Relaxed point defects in Zr8C3N4 (C2/m)

Each is one defect in a periodic cell, named by the atoms that it adds and removes. Nearby atoms may have rearranged, and its site needn't be the most stable one. Unless it was free, the lattice is the bulk crystal's, which may come from another functional.

One Zr vacancy (C12N16Zr31), relaxed in r2SCAN:
59
Lattice="0 -9.2887 0 -9.2669 4.6443 4.646 -18.5413 18.5774 -0.0034" pbc="T T T"
C -0.117 0 0.004
Zr -6.946 4.644 0.035
N -13.764 9.289 0.004
N -16.224 11.713 0.004
N -16.224 16.153 0.004
Zr -2.323 -4.644 0.055
Zr -6.952 0 0.061
Zr -11.593 4.644 0.053
C -9.256 -2.34 2.338
Zr -9.222 0 2.323
N -6.952 0 2.321
Zr -4.681 0 2.325
C -9.256 2.34 2.338
Zr -11.59 2.378 2.316
Zr -13.859 4.644 2.305
N -11.596 4.644 2.313
Zr -11.59 6.911 2.316
C -18.526 6.979 2.305
C -13.92 6.978 2.307
Zr -16.223 7.072 2.269
Zr -18.444 9.289 2.292
Zr -14.002 9.289 2.286
Zr -16.223 11.506 2.269
C -23.19 11.629 2.337
C -18.526 11.598 2.305
C -13.92 11.599 2.307
Zr -20.857 11.666 2.315
N -20.853 13.933 2.314
Zr -18.588 13.933 2.304
C -23.19 16.237 2.337
Zr -20.857 16.2 2.315
Zr -6.954 -2.263 2.361
Zr -6.954 2.263 2.361
Zr -9.339 4.644 2.354
N -16.225 9.289 2.445
Zr -23.109 13.933 2.363
N -9.275 0 4.644
Zr -13.927 2.297 4.643
N -11.588 2.317 4.641
C -18.508 4.644 4.63
N -13.926 4.644 4.629
Zr -11.63 4.644 4.579
N -20.852 6.97 4.639
Zr -18.512 6.963 4.641
N -16.22 6.976 4.631
Zr -13.927 6.992 4.643
N -11.588 6.972 4.641
N -18.538 9.289 4.622
C -13.904 9.289 4.631
Zr -23.218 11.645 4.641
N -20.852 11.607 4.639
Zr -18.512 11.614 4.641
N -16.22 11.601 4.631
Zr -20.808 13.933 4.581
Zr -27.772 16.198 4.639
Zr -23.218 16.222 4.641
Zr -25.489 18.577 4.567
C -23.169 18.577 4.639
Zr -27.772 20.957 4.639

One N vacancy (C12N15Zr32), relaxed in r2SCAN:
59
Lattice="0 -9.2887 0 -9.2669 4.6443 4.646 -18.5413 18.5774 -0.0034" pbc="T T T"
Zr 0 -7.053 0
C -4.635 -4.644 0.007
Zr -4.642 -2.333 0.001
Zr 0 -2.236 0
C 0 0 0
N -11.587 2.324 -0.002
Zr -9.271 2.333 -0.002
N -6.954 2.324 -0.002
Zr -4.642 2.333 0.001
N -9.271 4.644 -0.002
N -16.217 6.964 0
N -11.587 6.964 -0.002
Zr -9.271 6.955 -0.002
N -6.954 6.964 -0.002
N -13.908 9.289 -0.001
C -9.271 9.289 -0.002
N -16.217 11.613 0
Zr -2.396 -4.644 0.058
Zr -6.936 0 0.061
Zr -11.605 4.644 0.059
Zr -16.207 9.289 0.062
Zr -9.22 0 2.243
C -9.271 -2.309 2.332
Zr -6.958 -2.253 2.335
C -4.633 -2.322 2.323
N -6.937 0 2.317
Zr -4.681 0 2.314
C -9.271 2.309 2.332
Zr -6.958 2.253 2.335
C -4.633 2.322 2.323
Zr -11.577 2.367 2.333
Zr -13.842 4.644 2.328
N -11.59 4.644 2.316
Zr -9.329 4.644 2.296
Zr -11.577 6.921 2.333
Zr -16.231 7.012 2.31
C -13.904 6.967 2.321
Zr -18.479 9.289 2.347
N -16.218 9.289 2.327
Zr -13.967 9.289 2.315
C -18.537 11.624 2.311
Zr -16.231 11.566 2.31
C -13.904 11.611 2.321
Zr -20.85 11.68 2.308
Zr -23.128 13.933 2.328
N -20.871 13.933 2.326
Zr -20.85 16.186 2.308
C -18.537 16.242 2.311
Zr -18.588 13.933 2.4
N -11.591 2.32 4.642
N -13.9 4.644 4.643
Zr -11.601 4.644 4.581
N -11.591 6.969 4.642
Zr -16.203 9.289 4.584
Zr -23.166 11.6 4.641
Zr -20.872 13.933 4.582
Zr -23.166 16.266 4.641
Zr -25.412 18.577 4.584
C -23.174 18.577 4.636
